Relaxed structures from a DFT study of these cases:
- bis(ethylcyclopentadienyl)ruthenium adsorbed on a full inhibitor layer of methoxytrimethylsilane (bound by SiMe3(OMe) → SiC4H11O* + ½ H2; 2.5 per nm²) on bare Ru(0001)
- the reaction Ru(EtCp)2 → C14H17Ru* + H* (by C-H scission; Ru(EtCp)2 = bis(ethylcyclopentadienyl)ruthenium) at a full inhibitor layer of methoxytrimethylsilane (bound by SiMe3(OMe) → SiC4H11O* + ½ H2; 2.5 per nm²) on bare Ru(0001)
- bis(ethylcyclopentadienyl)ruthenium adsorbed on a full inhibitor layer of methoxytrimethylsilane (bound by SiMe3(OMe) → SiC4H11O* + ½ H2; 2.5 per nm²), less one molecule per cell, on bare Ru(0001)
- the reaction Ru(EtCp)2 → C14H17Ru* + H* (by C-H scission; Ru(EtCp)2 = bis(ethylcyclopentadienyl)ruthenium) at a full inhibitor layer of methoxytrimethylsilane (bound by SiMe3(OMe) → SiC4H11O* + ½ H2; 2.5 per nm²), less one molecule per cell, on bare Ru(0001)

They can include metastable forms and reference structures, such as a clean host or a free molecule. Learned potentials proposed many of the starting structures, and made any amorphous part.

A slab (C26H51O3Ru101Si3), relaxed in r2SCAN+rVV10 with the first 50 atoms held:
184
Lattice="13.485 0 0 -6.7425 11.6784 0 0 0 27.5" pbc="T T F"
Ru 0 1.557 6
Ru 2.697 1.557 6
Ru 5.394 1.557 6
Ru 8.091 1.557 6
Ru 10.788 1.557 6
Ru -1.349 3.893 6
Ru 1.348 3.893 6
Ru 4.045 3.893 6
Ru 6.742 3.893 6
Ru 9.439 3.893 6
Ru -2.697 6.229 6
Ru 0 6.229 6
Ru 2.697 6.229 6
Ru 5.394 6.229 6
Ru 8.091 6.229 6
Ru -4.046 8.564 6
Ru -1.349 8.564 6
Ru 1.348 8.564 6
Ru 4.045 8.564 6
Ru 6.742 8.564 6
Ru -5.394 10.9 6
Ru -2.697 10.9 6
Ru 0 10.9 6
Ru 2.697 10.9 6
Ru 5.394 10.9 6
Ru 1.348 0.779 8.126
Ru 4.045 0.779 8.126
Ru 6.742 0.779 8.126
Ru 9.439 0.779 8.126
Ru 12.136 0.779 8.126
Ru 0 3.114 8.126
Ru 2.697 3.114 8.126
Ru 5.394 3.114 8.126
Ru 8.091 3.114 8.126
Ru 10.788 3.114 8.126
Ru -1.349 5.45 8.126
Ru 1.348 5.45 8.126
Ru 4.045 5.45 8.126
Ru 6.742 5.45 8.126
Ru 9.439 5.45 8.126
Ru -2.697 7.786 8.126
Ru 0 7.786 8.126
Ru 2.697 7.786 8.126
Ru 5.394 7.786 8.126
Ru 8.091 7.786 8.126
Ru -4.046 10.121 8.126
Ru -1.349 10.121 8.126
Ru 1.348 10.121 8.126
Ru 4.045 10.121 8.126
Ru 6.742 10.121 8.126
Ru 8.067 1.545 10.213
Ru 5.394 1.559 10.239
Ru -1.342 3.886 10.239
Ru 4.044 3.884 10.232
Ru 6.742 3.886 10.239
Ru -2.692 6.234 10.23
Ru -0.01 6.234 10.247
Ru 5.402 6.239 10.247
Ru 8.115 6.226 10.196
Ru 6.738 8.547 10.243
Ru -4.056 8.564 10.232
Ru -1.344 8.564 10.247
Ru -5.384 10.914 10.226
Ru 0.017 10.915 10.247
Ru 5.386 10.905 10.242
Ru 10.785 1.545 10.268
Ru 0.004 1.555 10.258
Ru 2.711 1.563 10.271
Ru 1.348 3.904 10.273
Ru 9.444 3.884 10.252
Ru 2.679 6.234 10.259
Ru 1.351 8.549 10.261
Ru 4.044 8.565 10.266
Ru -2.696 10.9 10.267
Ru 2.706 10.91 10.263
Ru 1.366 0.817 12.281
Ru 12.188 0.762 12.336
Ru 0.014 3.092 12.285
Ru 2.668 3.073 12.299
Ru 8.106 3.099 12.318
Ru 10.803 3.154 12.294
Ru -1.38 5.436 12.291
Ru 6.689 5.405 12.326
Ru 9.452 5.424 12.28
Ru 4.066 5.463 12.298
Ru -2.691 7.793 12.327
Ru -0.01 7.803 12.334
Ru 2.695 7.828 12.299
Ru 5.366 7.819 12.342
Ru 8.077 7.838 12.335
Ru -4.044 10.104 12.28
Ru -1.305 10.131 12.282
Ru 1.363 10.082 12.297
Ru 4.022 10.111 12.295
Ru 6.772 10.114 12.264
Ru 4.061 0.76 12.356
Ru 6.743 0.766 12.361
Ru 1.283 5.488 12.429
Ru 9.499 0.754 12.499
Ru 5.338 3.149 12.541
H 8.024 6.236 13.274
C 8.052 1.466 13.755
C 5.511 4.747 13.849
H 8.121 2.65 14.042
H 2.104 5.046 14.006
H 4.469 5.273 14.08
C 7.912 9.101 14.082
H 7.229 10.029 14.147
C -2.463 7.504 14.347
H -4.592 9.471 14.442
H -1.433 10.098 14.389
O 12.129 0.507 14.523
H 10.087 5.446 14.521
O 4.282 0.753 14.591
O 5.528 7.929 14.646
Si 10.466 0.931 14.658
Si 4.809 2.401 14.723
C 1.224 5.338 14.721
Ru -0.585 6.344 14.687
H 7.833 1.125 14.77
H 11.036 3.394 14.827
H 3.512 8.114 14.792
H -0.007 3.491 14.858
H 5.921 4.779 14.865
C -2.766 6.223 14.944
H 0.919 9.348 14.909
H 2.411 3.063 15.1
H 2.308 0.761 15.219
H -3.608 10.87 15.229
H 0.19 1.678 15.255
C -1.641 8.187 15.33
C -1.177 9.6 15.347
C 3.252 0.255 15.429
C 0.349 4.384 15.356
H 7.923 5.81 15.357
C 4.344 7.75 15.407
Si 7.016 8.155 15.408
C -0.345 0.754 15.481
C 10.553 2.643 15.468
H -6.374 11.608 15.455
C 3.356 3.178 15.634
H 4.187 6.693 15.634
H 2.032 7.216 15.635
H 9.564 3.024 15.732
C 0.285 9.823 15.667
H 3.005 10.453 15.723
H 0.502 10.89 15.673
H 3.5 4.245 15.812
C 1.431 6.331 15.75
H 7.031 2.919 15.871
C 6.119 2.368 16.106
C 7.68 6.563 16.104
H -1.781 10.139 16.086
C 3.177 11.474 16.065
C -2.19 6.133 16.245
H 4.377 8.329 16.335
H 6.399 1.34 16.351
H 11.145 2.588 16.389
H 3.52 0.395 16.483
H 12.71 0.816 16.485
C -1.503 7.336 16.48
H 9.011 0.151 16.555
H 3.234 2.709 16.615
H 0.556 9.413 16.644
H 8.573 6.765 16.702
H 5.985 10.038 16.693
C 0.45 4.556 16.794
H 6.924 6.152 16.783
H 3.962 11.456 16.829
H -2.237 5.28 16.904
C 6.698 9.24 16.907
H 5.691 2.814 17.009
C 1.104 5.731 17.041
H 7.633 9.708 17.229
H -0.935 7.572 17.368
H 0.014 3.897 17.534
H 6.318 8.663 17.754
H 3.573 6.594 17.964
H 1.229 7.409 18.347
C 1.449 6.335 18.36
C 2.927 6.142 18.719
H 3.172 5.08 18.769
H 0.825 5.891 19.141
H 3.162 6.599 19.682

A slab (C12H33O3Ru100Si3), relaxed in r2SCAN+rVV10 with the first 50 atoms held:
151
Lattice="13.485 0 0 -6.7425 11.6784 0 0 0 25" pbc="T T F"
Ru 0 1.557 6
Ru 2.697 1.557 6
Ru 5.394 1.557 6
Ru 8.091 1.557 6
Ru 10.788 1.557 6
Ru -1.349 3.893 6
Ru 1.348 3.893 6
Ru 4.045 3.893 6
Ru 6.742 3.893 6
Ru 9.439 3.893 6
Ru -2.697 6.229 6
Ru 0 6.229 6
Ru 2.697 6.229 6
Ru 5.394 6.229 6
Ru 8.091 6.229 6
Ru -4.046 8.564 6
Ru -1.349 8.564 6
Ru 1.348 8.564 6
Ru 4.045 8.564 6
Ru 6.742 8.564 6
Ru -5.394 10.9 6
Ru -2.697 10.9 6
Ru 0 10.9 6
Ru 2.697 10.9 6
Ru 5.394 10.9 6
Ru 1.348 0.779 8.126
Ru 4.045 0.779 8.126
Ru 6.742 0.779 8.126
Ru 9.439 0.779 8.126
Ru 12.136 0.779 8.126
Ru 0 3.114 8.126
Ru 2.697 3.114 8.126
Ru 5.394 3.114 8.126
Ru 8.091 3.114 8.126
Ru 10.788 3.114 8.126
Ru -1.349 5.45 8.126
Ru 1.348 5.45 8.126
Ru 4.045 5.45 8.126
Ru 6.742 5.45 8.126
Ru 9.439 5.45 8.126
Ru -2.697 7.786 8.126
Ru 0 7.786 8.126
Ru 2.697 7.786 8.126
Ru 5.394 7.786 8.126
Ru 8.091 7.786 8.126
Ru -4.046 10.121 8.126
Ru -1.349 10.121 8.126
Ru 1.348 10.121 8.126
Ru 4.045 10.121 8.126
Ru 6.742 10.121 8.126
Ru 8.066 1.546 10.211
Ru 0 1.556 10.248
Ru 5.391 1.559 10.241
Ru 4.044 3.886 10.246
Ru 6.746 3.893 10.246
Ru 2.683 6.237 10.243
Ru 8.106 6.229 10.192
Ru 6.744 8.549 10.248
Ru -5.388 10.913 10.229
Ru 0.008 10.905 10.241
Ru 5.379 10.905 10.239
Ru 2.706 1.558 10.27
Ru 10.779 1.555 10.265
Ru -1.349 3.893 10.251
Ru 1.341 3.898 10.263
Ru 9.443 3.893 10.26
Ru -2.694 6.227 10.252
Ru -0.002 6.225 10.254
Ru 5.407 6.239 10.251
Ru -4.044 8.554 10.255
Ru -1.351 8.565 10.255
Ru 1.351 8.557 10.252
Ru 4.048 8.565 10.266
Ru -2.694 10.895 10.258
Ru 2.704 10.911 10.263
Ru 4.06 0.733 12.34
Ru 1.356 0.81 12.276
Ru 12.176 0.779 12.334
Ru 0.003 3.133 12.291
Ru 2.647 3.107 12.318
Ru 8.107 3.115 12.327
Ru 10.805 3.175 12.308
Ru 6.712 5.419 12.321
Ru -1.354 5.451 12.309
Ru 1.32 5.459 12.301
Ru 4.042 5.471 12.302
Ru 9.423 5.459 12.287
Ru -2.664 7.755 12.302
Ru -0.001 7.796 12.306
Ru 2.669 7.807 12.297
Ru 8.089 7.815 12.328
Ru -4.043 10.083 12.306
Ru -1.317 10.104 12.289
Ru 1.35 10.077 12.301
Ru 4.019 10.106 12.299
Ru 6.766 10.124 12.266
Ru 6.731 0.762 12.357
Ru 5.375 7.805 12.356
Ru 9.487 0.764 12.487
Ru 5.333 3.159 12.508
C 8.031 1.474 13.751
C 5.483 4.759 13.827
C 7.944 9.172 14.018
H 8.111 2.65 14.054
H 4.444 5.267 14.089
H 7.189 10.042 14.143
H -4.593 9.607 14.417
O 12.181 0.614 14.517
O 4.325 0.743 14.52
Si 10.467 0.855 14.648
Si 4.663 2.425 14.657
H 2.213 3.203 14.67
O 5.604 7.826 14.679
H 7.792 1.116 14.759
H 5.936 4.797 14.823
H 0.662 0.884 14.993
H 8.105 5.838 15.028
H 3.608 7.437 14.954
H 10.676 3.34 15.1
H -0.334 2.345 15.156
C -0.318 1.259 15.309
Si 7.141 8.11 15.327
H 3.475 10.174 15.324
H -2.704 10.567 15.325
C 3.061 3.139 15.373
C -3.006 11.601 15.514
H -4.098 11.671 15.48
C 4.512 7.528 15.56
C 10.351 2.451 15.653
H 3.22 4.15 15.757
C 8.014 6.554 15.848
C 3.219 11.128 15.793
H 6.802 3.035 15.869
H 9.323 2.63 15.975
H 2.141 11.114 15.971
C 5.888 2.49 16.109
H 4.689 6.583 16.084
H 2.724 2.513 16.209
H 9.027 6.801 16.183
H 4.378 8.331 16.287
H -0.479 1.026 16.366
H 6.179 1.48 16.41
H 4.09 0.228 16.503
H 10.967 2.379 16.555
H 6.258 10.048 16.597
H 7.498 6.078 16.688
C 6.88 9.182 16.842
H 3.729 11.197 16.761
H 5.431 2.974 16.976
H 7.847 9.555 17.194
H 6.414 8.65 17.675

A slab (C26H51O3Ru101Si3), relaxed in r2SCAN+rVV10 with the first 50 atoms held:
184
Lattice="13.485 0 0 -6.7425 11.6784 0 0 0 27.5" pbc="T T F"
Ru 0 1.557 6
Ru 2.697 1.557 6
Ru 5.394 1.557 6
Ru 8.091 1.557 6
Ru 10.788 1.557 6
Ru -1.349 3.893 6
Ru 1.348 3.893 6
Ru 4.045 3.893 6
Ru 6.742 3.893 6
Ru 9.439 3.893 6
Ru -2.697 6.229 6
Ru 0 6.229 6
Ru 2.697 6.229 6
Ru 5.394 6.229 6
Ru 8.091 6.229 6
Ru -4.046 8.564 6
Ru -1.349 8.564 6
Ru 1.348 8.564 6
Ru 4.045 8.564 6
Ru 6.742 8.564 6
Ru -5.394 10.9 6
Ru -2.697 10.9 6
Ru 0 10.9 6
Ru 2.697 10.9 6
Ru 5.394 10.9 6
Ru 1.348 0.779 8.126
Ru 4.045 0.779 8.126
Ru 6.742 0.779 8.126
Ru 9.439 0.779 8.126
Ru 12.136 0.779 8.126
Ru 0 3.114 8.126
Ru 2.697 3.114 8.126
Ru 5.394 3.114 8.126
Ru 8.091 3.114 8.126
Ru 10.788 3.114 8.126
Ru -1.349 5.45 8.126
Ru 1.348 5.45 8.126
Ru 4.045 5.45 8.126
Ru 6.742 5.45 8.126
Ru 9.439 5.45 8.126
Ru -2.697 7.786 8.126
Ru 0 7.786 8.126
Ru 2.697 7.786 8.126
Ru 5.394 7.786 8.126
Ru 8.091 7.786 8.126
Ru -4.046 10.121 8.126
Ru -1.349 10.121 8.126
Ru 1.348 10.121 8.126
Ru 4.045 10.121 8.126
Ru 6.742 10.121 8.126
Ru 8.064 1.542 10.215
Ru 0 1.555 10.244
Ru 5.387 1.559 10.238
Ru -1.352 3.891 10.247
Ru 4.045 3.888 10.243
Ru 6.747 3.893 10.244
Ru 2.687 6.237 10.242
Ru 8.106 6.23 10.192
Ru 6.744 8.55 10.246
Ru 1.353 8.553 10.244
Ru -5.385 10.91 10.23
Ru 0.004 10.906 10.244
Ru 5.373 10.906 10.242
Ru 2.706 1.56 10.267
Ru 10.777 1.553 10.264
Ru 1.34 3.899 10.256
Ru 9.441 3.892 10.26
Ru -2.697 6.228 10.255
Ru -0.002 6.23 10.261
Ru 5.41 6.237 10.25
Ru -4.043 8.556 10.252
Ru -1.351 8.565 10.255
Ru 4.05 8.567 10.264
Ru -2.693 10.897 10.28
Ru 2.702 10.909 10.279
Ru 1.356 0.813 12.27
Ru 4.039 0.755 12.348
Ru 6.743 0.788 12.336
Ru 12.176 0.795 12.332
Ru 0.006 3.134 12.282
Ru 2.645 3.111 12.309
Ru 8.109 3.105 12.336
Ru 10.794 3.172 12.301
Ru -1.361 5.442 12.309
Ru 6.72 5.417 12.319
Ru 1.329 5.46 12.296
Ru 4.046 5.474 12.301
Ru 9.418 5.461 12.288
Ru -2.676 7.738 12.299
Ru 0.008 7.756 12.292
Ru 2.688 7.793 12.29
Ru 8.088 7.815 12.329
Ru -4.056 10.084 12.306
Ru -1.335 10.108 12.321
Ru 1.365 10.079 12.308
Ru 4.035 10.101 12.305
Ru 6.761 10.127 12.267
Ru 5.376 7.805 12.357
Ru 9.484 0.765 12.513
Ru 5.328 3.156 12.512
C 8.01 1.443 13.782
C 5.505 4.761 13.826
C 7.951 9.19 14.009
H 8.088 2.605 14.084
H 4.476 5.284 14.084
H 7.194 10.062 14.135
H -4.582 9.639 14.389
O 12.24 0.78 14.519
H 1.312 10.264 14.542
O 4.134 0.823 14.578
H -1.334 10.789 14.578
Si 10.509 0.867 14.654
Si 4.603 2.488 14.657
H 2.21 3.419 14.704
O 5.644 7.801 14.712
H 7.777 1.064 14.786
H 5.958 4.792 14.823
H 0.663 1.391 14.892
C 0.533 9.588 14.906
C -0.877 9.861 14.924
H -0.543 2.678 15.026
H 3.705 7.235 14.993
H 8.188 5.896 15.092
C -0.35 1.617 15.232
H 10.414 3.343 15.189
H -1.729 5.493 15.165
H 2.243 0.37 15.312
H 0.006 5.213 15.255
Si 7.172 8.148 15.341
H 3.81 10.166 15.322
C 3.063 3.322 15.395
C 3.299 0.205 15.541
H -3.248 10.811 15.539
C 4.587 7.443 15.603
C 0.752 8.347 15.582
C -1.511 8.781 15.622
C 10.24 2.405 15.726
H 3.303 4.336 15.727
H 1.707 7.864 15.719
H -2.574 8.657 15.775
C 3.504 11.092 15.819
H 6.733 3.042 15.916
C -0.893 5.362 15.861
C 8.078 6.622 15.901
C -0.511 7.846 16.032
C 5.837 2.445 16.098
H 9.21 2.431 16.091
H 2.469 10.971 16.143
H 4.847 6.544 16.172
H 9.083 6.892 16.242
H -0.433 1.422 16.308
H 6.151 1.41 16.257
H 2.708 2.762 16.267
H 4.368 8.262 16.294
H -1.076 4.457 16.444
H 3.527 0.592 16.539
H 6.219 10.089 16.532
H 10.895 2.385 16.603
H 7.566 6.147 16.745
H 4.125 11.231 16.712
C -0.744 6.572 16.778
C 6.873 9.261 16.819
H 5.377 2.806 17.024
Ru -0.118 9.757 16.998
H 7.82 9.689 17.155
H -1.643 6.685 17.393
H 0.089 6.409 17.47
H 7.838 0.671 17.676
H 6.424 8.748 17.674
H -3.391 9.551 17.776
C 0.641 11.479 18.126
H 5.222 0.361 18.225
C -0.748 11.31 18.416
H 2.382 10.113 18.453
C 1.323 10.298 18.543
C -3.459 9.858 18.822
H -3.605 10.94 18.842
C -0.935 10.024 19.017
C 0.352 9.404 19.087
H -4.344 9.396 19.263
H 0.547 8.42 19.488
H -2.11 8.358 19.578
C -2.199 9.448 19.57
H -2.286 9.753 20.62

A slab (C26H51O3Ru101Si3), relaxed in r2SCAN+rVV10 with the first 50 atoms held:
184
Lattice="13.485 0 0 -6.7425 11.6784 0 0 0 27.5" pbc="T T F"
Ru 0 1.557 6
Ru 2.697 1.557 6
Ru 5.394 1.557 6
Ru 8.091 1.557 6
Ru 10.788 1.557 6
Ru -1.349 3.893 6
Ru 1.348 3.893 6
Ru 4.045 3.893 6
Ru 6.742 3.893 6
Ru 9.439 3.893 6
Ru -2.697 6.229 6
Ru 0 6.229 6
Ru 2.697 6.229 6
Ru 5.394 6.229 6
Ru 8.091 6.229 6
Ru -4.046 8.564 6
Ru -1.349 8.564 6
Ru 1.348 8.564 6
Ru 4.045 8.564 6
Ru 6.742 8.564 6
Ru -5.394 10.9 6
Ru -2.697 10.9 6
Ru 0 10.9 6
Ru 2.697 10.9 6
Ru 5.394 10.9 6
Ru 1.348 0.779 8.126
Ru 4.045 0.779 8.126
Ru 6.742 0.779 8.126
Ru 9.439 0.779 8.126
Ru 12.136 0.779 8.126
Ru 0 3.114 8.126
Ru 2.697 3.114 8.126
Ru 5.394 3.114 8.126
Ru 8.091 3.114 8.126
Ru 10.788 3.114 8.126
Ru -1.349 5.45 8.126
Ru 1.348 5.45 8.126
Ru 4.045 5.45 8.126
Ru 6.742 5.45 8.126
Ru 9.439 5.45 8.126
Ru -2.697 7.786 8.126
Ru 0 7.786 8.126
Ru 2.697 7.786 8.126
Ru 5.394 7.786 8.126
Ru 8.091 7.786 8.126
Ru -4.046 10.121 8.126
Ru -1.349 10.121 8.126
Ru 1.348 10.121 8.126
Ru 4.045 10.121 8.126
Ru 6.742 10.121 8.126
Ru 8.068 1.545 10.21
Ru 0 1.558 10.249
Ru 5.395 1.556 10.247
Ru 4.044 3.885 10.249
Ru 6.746 3.889 10.246
Ru 2.684 6.236 10.246
Ru 8.107 6.23 10.193
Ru 6.744 8.548 10.248
Ru -5.386 10.914 10.227
Ru 0.008 10.906 10.244
Ru 5.378 10.905 10.235
Ru 2.705 1.561 10.265
Ru 10.78 1.555 10.266
Ru -1.35 3.893 10.25
Ru 1.34 3.898 10.262
Ru 9.442 3.892 10.261
Ru -2.695 6.229 10.254
Ru -0.003 6.227 10.253
Ru 5.408 6.237 10.251
Ru -4.044 8.555 10.255
Ru -1.351 8.566 10.253
Ru 1.352 8.556 10.25
Ru 4.048 8.564 10.265
Ru -2.693 10.895 10.256
Ru 2.704 10.91 10.262
Ru 4.066 0.732 12.342
Ru 1.352 0.812 12.273
Ru 12.179 0.775 12.331
Ru -0.004 3.129 12.287
Ru 2.644 3.112 12.329
Ru 8.109 3.11 12.332
Ru 10.806 3.171 12.309
Ru 6.713 5.415 12.319
Ru -1.361 5.453 12.307
Ru 1.32 5.466 12.3
Ru 4.046 5.471 12.302
Ru 9.42 5.46 12.287
Ru -2.666 7.756 12.301
Ru 0 7.799 12.304
Ru 2.67 7.807 12.299
Ru 8.091 7.816 12.33
Ru -4.049 10.083 12.302
Ru -1.315 10.109 12.292
Ru 1.352 10.079 12.301
Ru 4.019 10.103 12.299
Ru 6.764 10.121 12.259
Ru 6.735 0.76 12.366
Ru 5.376 7.803 12.358
Ru 9.489 0.763 12.491
Ru 5.333 3.153 12.503
C 8.035 1.471 13.763
C 5.49 4.752 13.821
C 7.939 9.192 14.015
H 8.097 2.653 14.06
H 4.454 5.266 14.084
H 7.157 10.035 14.141
H -4.614 9.657 14.422
O 12.207 0.545 14.506
O 3.971 0.732 14.546
Si 10.501 0.825 14.643
Si 4.546 2.371 14.609
H 2.165 3.378 14.556
O 5.627 7.809 14.69
H 7.841 1.121 14.782
H 5.935 4.776 14.82
H 0.703 0.676 15.005
H 8.143 5.835 15.022
H -1.673 6.108 15.042
H 3.643 7.368 14.987
H -1.153 11.187 15.031
H 10.78 3.299 15.077
H -2.746 10.426 15.079
H -0.21 2.185 15.216
H -0.051 4.306 15.202
H 0.848 5.813 15.157
C -0.258 1.097 15.324
C 2.988 3.214 15.278
Si 7.168 8.108 15.327
H 0.631 8.277 15.31
C -2.203 11.345 15.304
H 3.6 10.155 15.369
C 10.428 2.427 15.644
C 4.554 7.479 15.581
H 3.214 4.197 15.699
C 0.148 5.224 15.762
C 8.089 6.572 15.827
C 3.239 11.1 15.786
H 2.153 11.013 15.855
H 9.407 2.645 15.966
H 6.499 3.15 15.999
C -1.145 5.988 16.005
C 5.747 2.364 16.079
H 2.571 2.579 16.069
H 4.764 6.537 16.1
H 9.118 6.851 16.085
C -0.056 8.363 16.143
H 6.282 1.418 16.177
H 4.407 8.273 16.316
H -0.44 0.834 16.372
H -2.282 11.568 16.371
H 11.046 2.343 16.544
H -1.811 5.401 16.646
C -0.95 7.342 16.607
H 6.247 10.003 16.638
H 0.642 4.975 16.703
H 7.64 6.113 16.714
H 3.643 11.221 16.798
C 6.897 9.152 16.859
H 0.322 10.446 16.888
H 5.192 2.523 17.009
C -0.222 9.517 16.972
H 7.857 9.545 17.208
H 2.809 6.294 17.546
C -1.669 7.883 17.723
H 6.455 8.59 17.686
C -1.224 9.222 17.95
Ru 0.46 7.874 18.204
H -2.41 7.35 18.304
C 2.323 6.764 18.389
H 3.195 8.833 18.409
H -1.567 9.886 18.73
C 2.526 8.105 18.845
H 0.953 5.153 19.14
C 1.335 6.161 19.227
C 1.659 8.323 19.961
C 0.91 7.124 20.2
H 1.565 9.242 20.522
H -0.813 6.177 21
C -0.047 6.886 21.323
H -0.564 7.82 21.56
H 1.163 5.408 22.356
C 0.661 6.354 22.571
H 1.42 7.059 22.916
H -0.045 6.187 23.386

A slab (C12H33O3Ru100Si3), relaxed in r2SCAN+rVV10 with the first 50 atoms held:
151
Lattice="13.485 0 0 -6.7425 11.6784 0 0 0 25" pbc="T T F"
Ru 0 1.557 6
Ru 2.697 1.557 6
Ru 5.394 1.557 6
Ru 8.091 1.557 6
Ru 10.788 1.557 6
Ru -1.349 3.893 6
Ru 1.348 3.893 6
Ru 4.045 3.893 6
Ru 6.742 3.893 6
Ru 9.439 3.893 6
Ru -2.697 6.229 6
Ru 0 6.229 6
Ru 2.697 6.229 6
Ru 5.394 6.229 6
Ru 8.091 6.229 6
Ru -4.046 8.564 6
Ru -1.349 8.564 6
Ru 1.348 8.564 6
Ru 4.045 8.564 6
Ru 6.742 8.564 6
Ru -5.394 10.9 6
Ru -2.697 10.9 6
Ru 0 10.9 6
Ru 2.697 10.9 6
Ru 5.394 10.9 6
Ru 1.348 0.779 8.126
Ru 4.045 0.779 8.126
Ru 6.742 0.779 8.126
Ru 9.439 0.779 8.126
Ru 12.136 0.779 8.126
Ru 0 3.114 8.126
Ru 2.697 3.114 8.126
Ru 5.394 3.114 8.126
Ru 8.091 3.114 8.126
Ru 10.788 3.114 8.126
Ru -1.349 5.45 8.126
Ru 1.348 5.45 8.126
Ru 4.045 5.45 8.126
Ru 6.742 5.45 8.126
Ru 9.439 5.45 8.126
Ru -2.697 7.786 8.126
Ru 0 7.786 8.126
Ru 2.697 7.786 8.126
Ru 5.394 7.786 8.126
Ru 8.091 7.786 8.126
Ru -4.046 10.121 8.126
Ru -1.349 10.121 8.126
Ru 1.348 10.121 8.126
Ru 4.045 10.121 8.126
Ru 6.742 10.121 8.126
Ru 8.067 1.546 10.21
Ru 0 1.556 10.248
Ru 5.392 1.56 10.24
Ru 4.043 3.886 10.246
Ru 6.746 3.892 10.247
Ru 2.682 6.238 10.244
Ru 8.106 6.23 10.194
Ru 6.744 8.549 10.248
Ru -5.388 10.913 10.228
Ru 0.008 10.905 10.242
Ru 5.379 10.904 10.238
Ru 2.705 1.558 10.269
Ru 10.78 1.555 10.265
Ru -1.35 3.894 10.252
Ru 1.342 3.898 10.263
Ru 9.442 3.892 10.261
Ru -2.694 6.228 10.253
Ru -0.003 6.224 10.253
Ru 5.407 6.239 10.251
Ru -4.045 8.554 10.254
Ru -1.351 8.566 10.255
Ru 1.352 8.557 10.25
Ru 4.047 8.564 10.265
Ru -2.694 10.895 10.259
Ru 2.703 10.911 10.263
Ru 4.061 0.733 12.34
Ru 1.354 0.808 12.275
Ru 12.174 0.779 12.335
Ru 0.001 3.132 12.292
Ru 2.647 3.106 12.32
Ru 8.105 3.114 12.332
Ru 10.805 3.173 12.307
Ru -1.354 5.449 12.311
Ru 6.713 5.418 12.32
Ru 1.319 5.458 12.302
Ru 4.041 5.469 12.3
Ru 9.423 5.458 12.287
Ru -2.665 7.755 12.302
Ru 0 7.798 12.306
Ru 2.667 7.808 12.297
Ru 8.087 7.817 12.328
Ru -4.045 10.084 12.304
Ru -1.316 10.103 12.289
Ru 1.348 10.076 12.299
Ru 4.018 10.105 12.298
Ru 6.768 10.124 12.265
Ru 6.732 0.764 12.355
Ru 5.374 7.804 12.357
Ru 9.489 0.765 12.487
Ru 5.332 3.158 12.508
C 8.035 1.473 13.751
C 5.481 4.758 13.826
C 7.938 9.173 14.023
H 8.13 2.644 14.061
H 4.441 5.262 14.087
H 7.19 10.048 14.147
H -4.597 9.598 14.423
O 12.185 0.604 14.518
O 4.325 0.75 14.517
Si 10.467 0.819 14.65
Si 4.664 2.429 14.66
H 2.214 3.2 14.676
O 5.593 7.821 14.68
H 7.778 1.108 14.751
H 5.934 4.801 14.822
H 0.669 0.875 14.985
H 8.086 5.834 15.04
H 3.609 7.382 14.962
H -0.33 2.33 15.176
H 10.61 3.291 15.172
C -0.311 1.243 15.313
Si 7.13 8.111 15.328
H 3.579 10.12 15.274
H -2.564 10.556 15.309
C 3.06 3.133 15.382
H -4.019 11.572 15.524
C -2.924 11.567 15.521
C 4.512 7.5 15.565
C 10.327 2.377 15.708
C 3.232 11.045 15.741
H 3.214 4.14 15.777
H 2.147 10.96 15.833
H 6.784 3.074 15.882
C 8.002 6.557 15.856
C 5.889 2.491 16.11
H 9.302 2.511 16.061
H 4.714 6.562 16.095
H 2.723 2.495 16.208
H 9.018 6.805 16.179
H 4.357 8.302 16.289
H -0.464 0.995 16.368
H 6.216 1.485 16.384
H 4.184 0.207 16.502
H 10.966 2.294 16.592
H 6.239 10.05 16.59
H 7.493 6.086 16.703
H 3.664 11.119 16.746
C 6.856 9.181 16.842
H 5.419 2.938 16.991
H 7.819 9.551 17.207
H 6.377 8.651 17.668
